Relaxed point defects in SbP2AsGa4 (I-4)

Each is one defect in a periodic cell, named by the atoms that it adds and removes. Nearby atoms may have rearranged, and its site needn't be the most stable one. Unless it was free, the lattice is the bulk crystal's, which may come from another functional.

One P vacancy (As6Ga24P11Sb6, charge +3), relaxed in r2SCAN+rVV10:
47
Lattice="2.8291 -8.4874 -5.6325 2.8291 8.4874 -5.6325 8.4874 -2.8291 5.6325" pbc="T T T"
As 5.625 2.836 -8.459
As 5.641 -2.817 -8.411
Ga 4.275 -4.385 -7.087
Ga 7.051 -1.279 -7.145
Ga 4.344 1.255 -7.127
P 5.639 -0.08 -5.675
P 5.596 -5.631 -5.593
Sb 8.435 -2.849 -5.623
P 11.292 0.007 -5.628
Ga 7.254 1.01 -4.468
Ga 4.076 4.626 -4.504
Ga 4.326 -7.007 -4.152
Ga 12.612 -4.279 -4.152
Ga 4.392 -1.409 -4.181
Ga 10.08 -1.386 -4.188
Ga 6.938 -4.357 -4.132
As 2.79 -0.028 -2.9
P 5.657 -8.446 -2.819
As 8.484 -5.642 -2.767
P 5.648 -2.859 -2.821
P 11.318 -2.843 -2.808
As 8.531 -0.075 -2.763
P 11.314 2.815 -2.825
Ga 4.131 -4.11 -1.495
Ga 7.116 -1.622 -1.459
Ga 1.439 -1.533 -1.487
Ga 9.871 1.55 -1.472
Ga 9.855 -9.693 -1.436
Ga 7.126 -7.202 -1.432
Ga 9.847 -4.087 -1.432
Ga 3.823 1.227 -1.16
Ga 7.508 4.436 -1.155
Sb 11.304 -11.301 -0.016
Sb 11.302 -5.665 -0.005
Sb 5.643 -5.577 0.013
P 2.863 -2.754 -0.046
P 8.484 -2.831 0.007
Sb 11.317 -0.091 -0.014
Sb 5.727 0.011 -0.009
P 8.556 2.784 0.042
Ga 9.747 -7.138 1.44
Ga 7.25 -4.177 1.481
Ga 9.694 -1.453 1.471
Ga 4.093 -1.425 1.472
Ga 7.188 1.535 1.501
As 5.72 -2.747 2.77
P 8.476 0.038 2.811

One P vacancy (As6Ga24P11Sb6, charge -3), loosely relaxed in r2SCAN+rVV10:
47
Lattice="2.8291 -8.4874 -5.6325 2.8291 8.4874 -5.6325 8.4874 -2.8291 5.6325" pbc="T T T"
Sb 5.648 0.001 -11.245
As 5.723 -2.738 -8.393
As 5.637 2.733 -8.342
Ga 4.305 -4.284 -7.088
Ga 6.798 -0.68 -6.886
Ga 4.539 0.69 -6.887
Sb 8.37 -2.692 -5.755
P 5.658 -5.607 -5.651
Sb 2.967 2.678 -5.677
Sb 8.401 2.758 -5.566
P 5.663 5.636 -5.624
Sb 2.911 -2.749 -5.518
Ga 4.577 -0.841 -4.405
Ga 6.724 0.84 -4.435
Ga 4.393 -6.951 -4.176
Ga 12.584 -4.369 -4.167
Ga 6.922 -4.21 -4.201
Ga 10.035 -1.406 -4.195
Ga 4.358 4.28 -4.144
P 5.613 -2.734 -2.884
P 5.695 2.727 -2.911
P 5.688 -8.441 -2.841
As 8.469 -5.612 -2.835
P 11.306 -2.886 -2.838
As 2.793 0.02 -2.799
As 8.522 -0.036 -2.834
P 11.332 2.805 -2.799
As 8.495 5.647 -2.817
Ga 7.125 -7.154 -1.45
Ga 4.221 -4.103 -1.487
Ga 7.156 -1.593 -1.486
Ga 9.885 1.462 -1.451
Ga 4.166 1.589 -1.479
Ga 7.067 4.076 -1.506
Ga 9.831 -9.749 -1.441
Ga 9.861 -4.143 -1.43
Ga 1.485 -1.547 -1.432
P 8.49 -8.465 0.014
P 8.495 -2.837 0.02
Sb 5.657 -0.012 -0.036
P 8.485 2.799 -0.03
Ga 7.205 -4.227 1.435
Ga 7.172 1.493 1.444
Ga 9.832 -7.169 1.493
Ga 4.106 -1.474 1.452
Ga 9.763 -1.438 1.479
P 8.465 0.053 2.828

One P vacancy (As6Ga24P11Sb6, charge +1), loosely relaxed in r2SCAN+rVV10:
47
Lattice="2.8291 -8.4874 -5.6325 2.8291 8.4874 -5.6325 8.4874 -2.8291 5.6325" pbc="T T T"
As 5.637 -2.831 -8.499
Ga 6.827 -1.086 -7.193
Ga 4.564 1.052 -7.154
Ga 4.324 -4.344 -7.069
Sb 8.396 -2.693 -5.692
Sb 2.929 2.671 -5.719
P 5.634 5.656 -5.65
P 5.693 -5.588 -5.614
Sb 3.015 -2.671 -5.556
Sb 8.301 2.658 -5.577
Ga 4.426 -6.979 -4.226
Ga 12.579 -4.326 -4.234
Ga 10.067 -1.323 -4.197
Ga 6.615 1.026 -4.165
Ga 4.365 4.257 -4.224
Ga 6.979 -4.247 -4.147
Ga 4.646 -1.057 -4.1
As 2.884 -5.658 -2.852
P 5.673 -8.441 -2.849
As 8.507 -5.627 -2.78
P 11.332 -2.866 -2.83
P 5.691 -2.81 -2.77
As 8.471 -0.056 -2.806
As 2.826 0.043 -2.782
P 5.606 2.807 -2.827
P 11.309 2.809 -2.83
As 8.47 5.662 -2.82
Ga 9.851 -9.746 -1.481
Ga 1.463 -1.56 -1.47
Ga 9.842 1.511 -1.482
Ga 7.098 4.11 -1.49
Ga 7.123 -7.18 -1.436
Ga 4.173 -4.111 -1.448
Ga 9.866 -4.102 -1.407
Ga 7.157 -1.582 -1.388
Ga 4.158 1.58 -1.409
P 8.533 -8.442 -0.017
Sb 5.648 0.005 0.019
P 8.456 2.808 -0.027
P 8.463 -2.891 0.05
Ga 9.819 -7.078 1.438
Ga 7.117 -4.264 1.451
Ga 4.083 -1.502 1.45
Ga 9.764 -1.488 1.46
Ga 7.202 1.485 1.479
P 8.516 0.034 2.817
Sb 8.497 -2.806 5.606

One P vacancy (As6Ga24P11Sb6, charge -1), loosely relaxed in r2SCAN+rVV10:
47
Lattice="2.8291 -8.4874 -5.6325 2.8291 8.4874 -5.6325 8.4874 -2.8291 5.6325" pbc="T T T"
As 5.642 -2.848 -8.561
Ga 6.637 -0.936 -7.259
Ga 4.662 0.922 -7.249
Ga 4.326 -4.292 -7.078
Sb 8.306 -2.596 -5.746
Sb 3.006 2.568 -5.728
P 5.685 -5.564 -5.62
Sb 3.071 -2.586 -5.55
P 5.642 5.624 -5.64
Sb 8.26 2.581 -5.55
Ga 10.049 -1.307 -4.251
Ga 4.413 -6.943 -4.237
Ga 12.539 -4.349 -4.246
Ga 6.975 -4.2 -4.161
Ga 4.36 4.226 -4.227
Ga 4.744 -0.975 -4.012
Ga 6.577 0.946 -4.034
P 5.644 -8.455 -2.887
As 2.858 -5.638 -2.867
P 11.3 -2.837 -2.906
As 8.501 -5.61 -2.801
As 8.512 -0.071 -2.764
P 5.621 2.818 -2.791
P 11.314 2.793 -2.805
As 8.466 5.658 -2.819
P 5.692 -2.825 -2.721
As 2.826 0.025 -2.729
Ga 9.851 -9.74 -1.485
Ga 7.094 -7.18 -1.479
Ga 7.055 4.157 -1.454
Ga 4.193 -4.152 -1.425
Ga 9.891 -4.083 -1.432
Ga 1.466 -1.561 -1.441
Ga 7.199 -1.614 -1.364
Ga 9.898 1.441 -1.439
Ga 4.152 1.603 -1.395
P 8.453 2.792 -0.056
Sb 11.305 -11.303 -0.01
P 8.539 -8.399 -0.044
Sb 5.662 -0.005 0.009
P 8.473 -2.929 0.092
Ga 9.872 -7.031 1.411
Ga 4.082 -1.492 1.436
Ga 7.093 -4.317 1.467
Ga 9.792 -1.502 1.48
Ga 7.199 1.485 1.472
P 8.523 0.039 2.819

One P vacancy (As6Ga24P11Sb6, charge +2, atomic moments summing to 0.4 μB), relaxed in r2SCAN+rVV10:
47
Lattice="2.8291 -8.4874 -5.6325 2.8291 8.4874 -5.6325 8.4874 -2.8291 5.6325" pbc="T T T"
As 5.642 2.835 -8.455
As 5.664 -2.831 -8.423
Ga 4.286 -4.376 -7.09
Ga 7.026 -1.258 -7.123
Ga 4.323 1.254 -7.12
P 5.622 -5.635 -5.619
Sb 8.425 -2.837 -5.626
P 5.645 -0.03 -5.65
P 11.297 0.004 -5.628
Ga 7.045 1.227 -4.282
Ga 4.261 4.423 -4.306
Ga 4.351 -7.004 -4.167
Ga 12.613 -4.295 -4.172
Ga 4.389 -1.383 -4.192
Ga 10.059 -1.376 -4.195
Ga 6.929 -4.347 -4.139
As 2.802 -0.03 -2.875
P 5.655 -8.461 -2.824
As 8.481 -5.655 -2.78
P 5.652 -2.84 -2.825
P 11.31 -2.847 -2.82
As 8.496 -0.029 -2.791
P 11.308 2.82 -2.83
Ga 4.159 -4.1 -1.481
Ga 1.444 -1.556 -1.462
Ga 7.133 -1.594 -1.465
Ga 9.862 1.548 -1.471
Ga 9.849 -9.72 -1.435
Ga 7.122 -7.218 -1.438
Ga 9.84 -4.098 -1.444
Ga 3.968 1.35 -1.291
Ga 7.409 4.366 -1.245
Sb 11.304 -5.664 -0.006
Sb 5.644 -5.615 0.003
P 2.842 -2.805 -0.021
P 8.487 -2.83 -0.002
Sb 11.319 -0.064 -0.011
Sb 5.714 0.006 -0.01
P 8.533 2.788 0.024
Ga 9.755 -7.141 1.448
Ga 4.08 -1.438 1.443
Ga 7.234 -4.184 1.45
Ga 9.722 -1.467 1.459
Ga 7.197 1.51 1.492
As 5.706 -2.761 2.756
P 8.483 0.018 2.812
Sb 8.484 -2.821 5.621

One P vacancy (As6Ga24P11Sb6, charge -2, atomic moments summing to 0.6 μB), loosely relaxed in r2SCAN+rVV10:
47
Lattice="2.8291 -8.4874 -5.6325 2.8291 8.4874 -5.6325 8.4874 -2.8291 5.6325" pbc="T T T"
As 5.657 -2.826 -8.501
Ga 6.648 -0.889 -7.152
Ga 4.669 0.89 -7.151
Ga 4.3 -4.303 -7.071
Sb 8.311 -2.623 -5.729
Sb 3.015 2.604 -5.705
P 5.676 -5.588 -5.631
Sb 14.136 -2.822 -5.63
P 5.654 5.628 -5.627
Sb 2.98 -2.677 -5.527
Sb 8.349 2.675 -5.53
Ga 4.405 -6.948 -4.213
Ga 12.552 -4.349 -4.211
Ga 6.953 -4.218 -4.164
Ga 10.024 -1.339 -4.209
Ga 4.717 -0.98 -4.192
Ga 6.588 0.949 -4.249
Ga 4.376 4.245 -4.185
P 5.647 -8.45 -2.852
P 11.309 -2.846 -2.866
As 2.845 -5.658 -2.823
As 8.496 -5.617 -2.808
P 5.66 -2.809 -2.773
As 2.838 0.005 -2.768
As 8.488 -0.028 -2.805
P 5.66 2.79 -2.823
P 11.318 2.803 -2.793
As 8.474 5.658 -2.819
Ga 9.844 -9.75 -1.472
Ga 7.101 -7.164 -1.455
Ga 7.054 4.141 -1.464
Ga 4.22 -4.14 -1.428
Ga 9.885 -4.105 -1.424
Ga 1.484 -1.553 -1.438
Ga 7.184 -1.599 -1.423
Ga 9.888 1.445 -1.444
Ga 4.161 1.593 -1.428
P 8.503 -8.449 -0.025
Sb 5.662 -0.008 -0.005
P 8.463 2.801 -0.039
P 8.494 -2.872 0.055
Ga 9.817 -7.091 1.43
Ga 7.157 -4.261 1.449
Ga 4.086 -1.477 1.447
Ga 9.803 -1.487 1.48
Ga 7.192 1.486 1.462
P 8.506 0.034 2.815

One P vacancy (As6Ga24P11Sb6, charge -4, atomic moments summing to 0.6 μB), loosely relaxed in r2SCAN+rVV10:
47
Lattice="2.8291 -8.4874 -5.6325 2.8291 8.4874 -5.6325 8.4874 -2.8291 5.6325" pbc="T T T"
Sb 5.66 0 -11.242
As 5.677 -2.804 -8.461
As 5.642 2.718 -8.307
Ga 4.281 -4.306 -7.071
Ga 6.755 -0.902 -7.048
Ga 4.716 0.624 -6.61
Sb 2.928 2.731 -5.757
Sb 8.372 -2.685 -5.71
P 5.649 -5.627 -5.641
P 11.316 -0.014 -5.606
Sb 2.874 -2.786 -5.501
Sb 8.419 2.755 -5.538
Ga 6.547 0.975 -4.464
Ga 4.612 -0.93 -4.42
Ga 12.545 -4.32 -4.156
Ga 6.922 -4.239 -4.19
Ga 4.338 4.276 -4.21
Ga 4.391 -6.96 -4.139
Ga 10.05 -1.411 -4.125
P 5.629 -2.767 -2.872
As 8.48 0.032 -2.892
P 5.656 2.798 -2.887
P 5.704 -8.48 -2.844
As 8.471 -5.627 -2.813
As 2.82 0.016 -2.841
P 11.333 2.819 -2.802
P 11.382 -2.839 -2.746
Ga 4.248 -4.133 -1.486
Ga 7.184 -1.567 -1.528
Ga 4.155 1.595 -1.492
Ga 7.029 4.145 -1.494
Ga 9.841 -9.754 -1.446
Ga 7.119 -7.18 -1.423
Ga 9.888 -4.129 -1.432
Ga 1.505 -1.535 -1.448
Ga 9.819 1.527 -1.446
Sb 5.676 0.003 -0.067
P 2.86 -2.843 -0.009
P 8.513 -2.809 -0.004
P 8.431 2.869 -0.023
Ga 7.237 -4.214 1.408
Ga 4.142 -1.464 1.427
Ga 9.799 -1.409 1.44
Ga 7.172 1.503 1.443
Ga 9.823 -7.204 1.514
As 5.681 -2.837 2.802
P 8.471 0.041 2.811

One As vacancy (As5Ga24P12Sb6, charge +3), relaxed in r2SCAN+rVV10:
47
Lattice="2.8291 -8.4874 -5.6325 2.8291 8.4874 -5.6325 8.4874 -2.8291 5.6325" pbc="T T T"
As 5.668 -2.865 -8.45
P 8.482 -0.036 -8.399
Ga 4.316 -4.432 -7.119
Ga 6.975 -1.328 -7.083
Ga 3.987 0.954 -6.827
Sb 2.847 2.898 -5.669
P 5.711 -5.639 -5.649
Sb 2.89 -2.874 -5.612
Sb 8.485 -2.84 -5.636
Sb 14.071 -2.821 -5.618
P 5.666 -0.039 -5.613
P 11.268 -0.029 -5.644
Sb 8.465 2.783 -5.635
Ga 4.689 -7.308 -4.46
Ga 12.599 -4.38 -4.154
Ga 6.979 -4.328 -4.155
Ga 9.999 -1.36 -4.164
Ga 4.422 4.299 -4.154
Ga 4.367 -1.342 -4.123
Ga 6.895 1.353 -4.149
P 11.258 -2.908 -2.855
As 8.506 -5.696 -2.826
P 5.727 -2.79 -2.846
As 2.841 0.038 -2.818
As 8.49 0.017 -2.839
P 5.685 2.849 -2.806
P 11.246 2.908 -2.788
As 8.48 5.68 -2.795
Ga 9.849 -9.717 -1.488
Ga 7.137 -7.2 -1.491
Ga 1.483 -1.49 -1.483
Ga 4.233 1.556 -1.469
Ga 9.785 1.567 -1.481
Ga 9.801 -4.168 -1.429
Ga 7.193 -1.517 -1.449
Ga 7.155 4.115 -1.438
Ga 4.48 -3.766 -1.179
P 2.787 -2.768 0.018
P 8.505 -2.827 -0.012
Sb 5.678 -0.007 -0.005
P 8.487 2.824 -0.004
Ga 9.429 -6.829 1.193
Ga 7.165 -4.104 1.435
Ga 9.777 -1.479 1.438
Ga 7.228 1.47 1.436
Ga 4.133 -1.465 1.472
P 8.501 -0.001 2.786

One As vacancy (As5Ga24P12Sb6, charge -3), loosely relaxed in r2SCAN+rVV10:
47
Lattice="2.8291 -8.4874 -5.6325 2.8291 8.4874 -5.6325 8.4874 -2.8291 5.6325" pbc="T T T"
As 5.636 -2.85 -8.454
P 8.538 -0.033 -8.4
Ga 4.511 1.55 -7.643
Ga 7.002 -1.274 -7.098
Ga 4.305 -4.384 -7.021
P 5.609 0.13 -5.817
Sb 8.485 -2.851 -5.662
Sb 2.936 -8.372 -5.455
P 5.59 -5.71 -5.546
Ga 4.398 -1.291 -4.323
Ga 6.925 1.371 -4.273
Ga 6.93 -4.314 -4.197
Ga 12.582 -4.292 -4.204
Ga 10.064 -1.381 -4.203
Ga 4.355 4.302 -4.247
Ga 4.22 -6.721 -3.613
P 5.658 -2.785 -2.901
As 8.494 0.022 -2.871
As 8.452 -5.696 -2.779
P 11.294 -2.872 -2.807
As 2.837 -0.006 -2.836
P 5.635 2.817 -2.847
P 11.314 2.872 -2.754
Ga 3.899 -4.32 -2.056
Ga 7.131 -1.548 -1.512
Ga 7.131 4.093 -1.493
Ga 9.876 -9.761 -1.359
Ga 9.841 -4.164 -1.42
Ga 1.462 -1.51 -1.361
Ga 4.135 1.576 -1.433
Ga 9.837 1.564 -1.435
Ga 7.161 -7.278 -1.312
Sb 5.554 -5.566 -0.147
P 2.87 -2.918 -0.079
Sb 11.378 -0.072 -0.13
P 8.48 -2.829 -0.018
Sb 5.644 -0.019 -0.014
P 8.453 2.816 0.004
Sb 11.245 -5.771 0.123
P 8.637 -8.439 0.184
Ga 7.184 -4.209 1.423
Ga 4.074 -1.534 1.444
Ga 9.793 -1.468 1.421
Ga 7.185 1.462 1.481
Ga 10.06 -7.331 2.101
As 5.693 -2.821 2.842
P 8.503 -0.007 2.82

One As vacancy (As5Ga24P12Sb6, charge +1), loosely relaxed in r2SCAN+rVV10:
47
Lattice="2.8291 -8.4874 -5.6325 2.8291 8.4874 -5.6325 8.4874 -2.8291 5.6325" pbc="T T T"
As 5.614 -2.835 -8.441
P 8.54 -0.035 -8.372
Ga 4.283 1.629 -7.454
Ga 4.268 -4.386 -7.057
Ga 6.923 -1.247 -7.094
P 5.56 0.189 -5.84
Sb 8.404 -2.824 -5.668
P 5.685 -5.656 -5.632
Sb 14.101 -2.853 -5.628
P 11.345 -0.036 -5.552
Sb 8.475 2.793 -5.641
P 5.619 5.691 -5.609
Sb 2.778 -3.018 -5.443
Ga 4.654 -7.299 -4.392
Ga 4.329 -1.242 -4.333
Ga 9.984 -1.417 -4.201
Ga 6.852 1.332 -4.216
Ga 4.324 4.288 -4.183
Ga 6.951 -4.325 -4.144
Ga 12.538 -4.318 -4.145
P 5.69 -2.714 -2.92
As 8.481 0.032 -2.865
As 8.51 -5.651 -2.783
P 11.288 -2.837 -2.794
As 2.816 0.017 -2.843
P 5.632 2.839 -2.84
P 11.332 2.759 -2.792
As 8.519 5.625 -2.797
Ga 1.473 -1.55 -1.495
Ga 7.189 -1.516 -1.469
Ga 4.192 1.539 -1.483
Ga 7.091 4.123 -1.464
Ga 9.828 -9.739 -1.449
Ga 7.218 -7.203 -1.407
Ga 9.775 1.599 -1.429
Ga 9.879 -4.172 -1.342
Ga 4.468 -3.77 -1.253
P 8.484 -2.844 0.001
Sb 5.673 0.001 -0.012
Sb 11.273 0.019 -0.049
P 8.427 2.863 0.006
Ga 9.749 -1.472 1.44
Ga 7.244 -4.219 1.453
Ga 4.159 -1.496 1.465
Ga 7.2 1.486 1.464
Ga 9.847 -7.537 1.853
P 8.477 0.004 2.808

One As vacancy (As5Ga24P12Sb6, charge -1), loosely relaxed in r2SCAN+rVV10:
47
Lattice="2.8291 -8.4874 -5.6325 2.8291 8.4874 -5.6325 8.4874 -2.8291 5.6325" pbc="T T T"
As 5.647 -2.815 -8.479
Ga 4.192 1.617 -7.49
Ga 6.956 -1.201 -7.144
Ga 4.316 -4.35 -7.042
P 5.551 0.187 -5.859
Sb 8.452 -2.787 -5.723
P 5.682 -5.631 -5.607
P 11.371 -0.044 -5.529
Sb 2.954 -8.331 -5.426
Sb 2.754 -3.028 -5.422
Ga 4.358 -1.27 -4.323
Ga 6.878 1.355 -4.26
Ga 6.994 -4.262 -4.214
Ga 12.59 -4.261 -4.197
Ga 9.996 -1.414 -4.195
Ga 4.368 4.302 -4.243
Ga 4.418 -6.598 -3.793
P 5.707 -2.742 -2.927
As 8.472 0.022 -2.867
P 5.681 -8.473 -2.829
As 8.465 -5.672 -2.775
P 11.243 -2.898 -2.79
As 2.828 0.007 -2.815
P 5.632 2.83 -2.846
P 11.347 2.808 -2.713
Ga 4.281 -4.416 -1.917
Ga 7.166 -1.553 -1.483
Ga 7.113 4.116 -1.488
Ga 9.883 -9.784 -1.382
Ga 7.172 -7.283 -1.379
Ga 1.508 -1.528 -1.367
Ga 4.173 1.555 -1.449
Ga 9.775 1.583 -1.418
Ga 9.837 -4.212 -1.343
P 2.902 -3.004 -0.17
Sb 5.674 -5.66 -0.025
P 8.491 -2.845 0.017
Sb 5.681 -0.005 -0.019
Sb 11.25 -0.009 -0.015
P 8.436 2.87 0.016
Ga 4.122 -1.567 1.354
Ga 7.247 -4.226 1.466
Ga 9.74 -1.481 1.489
Ga 7.195 1.488 1.491
Ga 9.814 -7.555 1.937
As 5.705 -2.843 2.838
P 8.486 0.016 2.847

One As vacancy (As5Ga24P12Sb6, charge -2, atomic moments summing to 0.6 μB), loosely relaxed in r2SCAN+rVV10:
47
Lattice="2.8291 -8.4874 -5.6325 2.8291 8.4874 -5.6325 8.4874 -2.8291 5.6325" pbc="T T T"
As 5.634 -2.826 -8.459
Ga 4.277 1.585 -7.521
Ga 6.972 -1.223 -7.13
Ga 4.313 -4.371 -7.03
P 5.578 0.178 -5.848
Sb 8.467 -2.803 -5.694
P 5.67 -5.672 -5.602
Sb 2.936 -8.355 -5.453
Sb 2.762 -3.001 -5.451
P 11.435 0.016 -5.464
Ga 4.388 -1.282 -4.331
Ga 6.916 1.378 -4.277
Ga 6.969 -4.286 -4.204
Ga 12.583 -4.272 -4.195
Ga 10.032 -1.389 -4.198
Ga 4.362 4.32 -4.232
Ga 4.362 -6.685 -3.783
P 5.681 -2.769 -2.919
As 8.486 0.027 -2.87
P 5.643 2.831 -2.854
P 5.712 -8.495 -2.79
As 8.467 -5.692 -2.778
P 11.25 -2.895 -2.793
As 2.84 -0.012 -2.823
P 11.343 2.816 -2.734
Ga 3.998 -4.366 -2.038
Ga 7.147 -1.557 -1.508
Ga 4.179 1.556 -1.459
Ga 7.12 4.115 -1.489
Ga 9.869 -9.765 -1.369
Ga 9.837 -4.204 -1.373
Ga 1.48 -1.524 -1.361
Ga 9.8 1.579 -1.422
Ga 7.17 -7.266 -1.33
Sb 5.591 -5.585 -0.12
P 2.88 -2.938 -0.097
P 8.488 -2.842 -0.003
Sb 5.671 -0.02 -0.017
Sb 11.294 -0.024 -0.041
P 8.44 2.852 0.013
Ga 7.216 -4.229 1.436
Ga 4.097 -1.538 1.409
Ga 9.766 -1.49 1.465
Ga 7.198 1.467 1.483
Ga 9.985 -7.5 2.07
As 5.705 -2.832 2.84
P 8.497 -0.003 2.838

One As vacancy (As5Ga24P12Sb6, charge -4, atomic moments summing to 0.6 μB), loosely relaxed in r2SCAN+rVV10:
47
Lattice="2.8291 -8.4874 -5.6325 2.8291 8.4874 -5.6325 8.4874 -2.8291 5.6325" pbc="T T T"
As 5.631 -2.843 -8.444
P 8.482 -0.003 -8.42
Ga 4.632 1.579 -7.623
Ga 6.998 -1.271 -7.075
Ga 4.308 -4.384 -7.016
Sb 2.927 2.757 -5.769
P 5.607 0.077 -5.738
P 5.604 -5.725 -5.57
Sb 8.487 -2.855 -5.646
Sb 2.907 -8.351 -5.476
Ga 4.428 -1.344 -4.258
Ga 6.948 1.352 -4.266
Ga 6.919 -4.33 -4.189
Ga 12.582 -4.275 -4.198
Ga 10.078 -1.373 -4.201
Ga 4.357 4.32 -4.241
Ga 4.15 -6.681 -3.638
P 5.66 2.823 -2.86
As 8.466 -5.692 -2.78
P 5.648 -2.846 -2.845
P 11.328 -2.833 -2.792
As 2.851 -0.009 -2.826
As 8.505 0.016 -2.85
Ga 3.826 -4.409 -2.024
Ga 7.133 -1.571 -1.504
Ga 4.159 1.596 -1.451
Ga 7.135 4.101 -1.491
Ga 9.844 -9.755 -1.388
Ga 9.874 -4.149 -1.427
Ga 1.451 -1.5 -1.358
Ga 9.869 1.566 -1.437
Ga 7.124 -7.271 -1.348
Sb 5.552 -5.569 -0.142
P 2.865 -2.898 -0.071
P 8.489 -2.837 -0.011
Sb 5.644 -0.018 -0.015
P 8.468 2.82 -0.002
P 8.588 -8.428 0.115
Sb 11.25 -5.761 0.128
Ga 7.173 -4.211 1.428
Ga 4.025 -1.5 1.446
Ga 9.816 -1.466 1.409
Ga 7.194 1.464 1.472
Ga 10.029 -7.379 2.026
As 5.666 -2.802 2.818
P 8.51 -0.007 2.812
P 8.488 -5.603 2.859

One Sb vacancy (As6Ga24P12Sb5, charge +3), relaxed in r2SCAN+rVV10:
47
Lattice="2.8291 -8.4874 -5.6325 2.8291 8.4874 -5.6325 8.4874 -2.8291 5.6325" pbc="T T T"
As 5.699 -2.821 -8.454
P 8.494 -0.031 -8.439
As 5.622 2.812 -8.433
Ga 4.285 -4.359 -7.085
Ga 6.989 -1.256 -7.051
Ga 4.316 1.242 -7.049
P 5.646 -5.677 -5.69
Sb 8.456 -2.851 -5.644
P 5.656 -0.001 -5.601
P 11.313 -0.029 -5.59
Sb 2.838 2.814 -5.638
Sb 8.491 2.82 -5.621
P 5.655 5.664 -5.585
Ga 6.907 -4.32 -4.17
Ga 4.382 -1.363 -4.169
Ga 9.99 -1.381 -4.181
Ga 6.946 1.34 -4.163
Ga 4.381 4.268 -4.177
Ga 4.591 -6.798 -3.971
Ga 12.396 -4.517 -3.979
As 8.491 -5.653 -2.831
P 5.648 -2.833 -2.817
P 11.325 -2.807 -2.826
As 2.817 0.039 -2.811
As 8.497 -0.006 -2.82
P 5.669 2.825 -2.824
P 11.304 2.825 -2.827
As 8.505 5.62 -2.826
Ga 9.627 -9.561 -1.665
Ga 1.697 -1.755 -1.658
Ga 7.155 -7.194 -1.455
Ga 4.194 -4.106 -1.454
Ga 9.831 -4.112 -1.461
Ga 7.147 -1.563 -1.48
Ga 4.22 1.546 -1.456
Ga 9.858 1.515 -1.461
Ga 7.106 4.113 -1.455
P 8.515 2.843 -0.06
Sb 11.318 -5.644 -0.008
P 8.495 -2.823 -0.03
Sb 5.699 0.004 -0.027
Ga 9.79 -7.129 1.432
Ga 7.246 -4.17 1.413
Ga 9.75 -1.488 1.422
Ga 4.149 -1.444 1.434
Ga 7.213 1.504 1.442
P 8.508 -0.001 2.8

One Sb vacancy (As6Ga24P12Sb5, charge -3), loosely relaxed in r2SCAN+rVV10:
47
Lattice="2.8291 -8.4874 -5.6325 2.8291 8.4874 -5.6325 8.4874 -2.8291 5.6325" pbc="T T T"
As 5.61 -2.686 -8.58
Ga 4.339 -4.355 -7.166
Ga 7.025 -1.308 -7.111
Ga 4.294 1.308 -7.112
P 5.583 -5.725 -5.664
P 5.656 -0.005 -5.654
Sb 8.468 -2.872 -5.61
P 11.468 -0.156 -5.6
Ga 4.139 -7.55 -4.542
Ga 12.795 -3.743 -4.531
Ga 6.894 -4.411 -4.188
Ga 4.383 -1.363 -4.189
Ga 10.025 -1.331 -4.153
Ga 6.923 1.368 -4.204
Ga 4.373 4.412 -4.199
As 2.878 -5.769 -2.931
P 5.653 2.876 -2.856
P 5.687 -8.515 -2.818
As 8.511 -5.706 -2.798
P 5.65 -2.862 -2.825
P 11.286 -2.808 -2.807
As 2.865 0.02 -2.816
As 8.467 0.04 -2.806
As 8.52 5.605 -2.788
Ga 4.064 -4.105 -1.503
Ga 4.186 1.605 -1.486
Ga 9.839 1.638 -1.459
Ga 7.236 -7.353 -1.44
Ga 9.833 -4.094 -1.444
Ga 7.119 -1.549 -1.45
Ga 7.152 4.063 -1.442
Ga 1.159 -0.899 -1.185
Ga 10.183 -10.455 -1.107
Sb 5.674 -5.689 -0.067
P 2.72 -2.671 -0.052
Sb 11.306 -5.685 -0.002
P 8.474 -2.821 0.016
Sb 5.674 0.035 0.016
Sb 11.319 0.044 -0.016
P 8.561 2.902 0.061
Ga 9.745 -7.149 1.535
Ga 7.194 -4.233 1.453
Ga 4.125 -1.515 1.487
Ga 9.795 -1.451 1.471
Ga 7.314 1.442 1.514
P 8.53 -5.552 2.894
P 8.478 -0.139 2.947

One Sb vacancy (As6Ga24P12Sb5, charge +1), loosely relaxed in r2SCAN+rVV10:
47
Lattice="2.8291 -8.4874 -5.6325 2.8291 8.4874 -5.6325 8.4874 -2.8291 5.6325" pbc="T T T"
As 5.685 -2.767 -8.507
P 8.449 -0.039 -8.488
As 5.607 2.8 -8.474
Ga 4.302 -4.34 -7.141
Ga 6.992 -1.273 -7.065
Ga 4.29 1.262 -7.074
P 5.623 -5.675 -5.696
Sb 8.459 -2.863 -5.636
P 5.63 -0.005 -5.613
P 11.336 -0.045 -5.621
P 5.646 5.686 -5.593
Ga 12.669 -4.228 -4.285
Ga 4.329 -7.024 -4.244
Ga 6.897 -4.35 -4.168
Ga 4.358 -1.372 -4.157
Ga 10.007 -1.351 -4.179
Ga 6.932 1.347 -4.186
Ga 4.388 4.304 -4.172
P 11.354 -2.805 -2.878
As 8.494 -5.669 -2.829
P 5.651 -2.836 -2.816
As 2.801 0.011 -2.78
As 8.481 0.002 -2.823
P 5.663 2.828 -2.825
As 8.55 5.641 -2.766
Ga 7.146 -7.241 -1.506
Ga 4.162 -4.11 -1.49
Ga 9.86 -4.103 -1.498
Ga 7.146 -1.557 -1.458
Ga 9.837 1.548 -1.47
Ga 4.195 1.552 -1.469
Ga 7.135 4.099 -1.463
Ga 1.435 -1.486 -1.373
Ga 9.968 -9.906 -1.294
Sb 5.666 -5.673 -0.016
Sb 11.31 -5.654 -0.019
P 8.516 -2.826 -0.029
Sb 5.691 0.017 -0.007
Sb 11.318 0.006 -0.007
P 8.523 2.845 -0.017
Ga 7.228 -4.174 1.432
Ga 9.751 -7.117 1.451
Ga 4.163 -1.473 1.476
Ga 9.775 -1.481 1.45
Ga 7.246 1.469 1.497
P 8.484 -5.613 2.853
P 8.508 -0.066 2.871
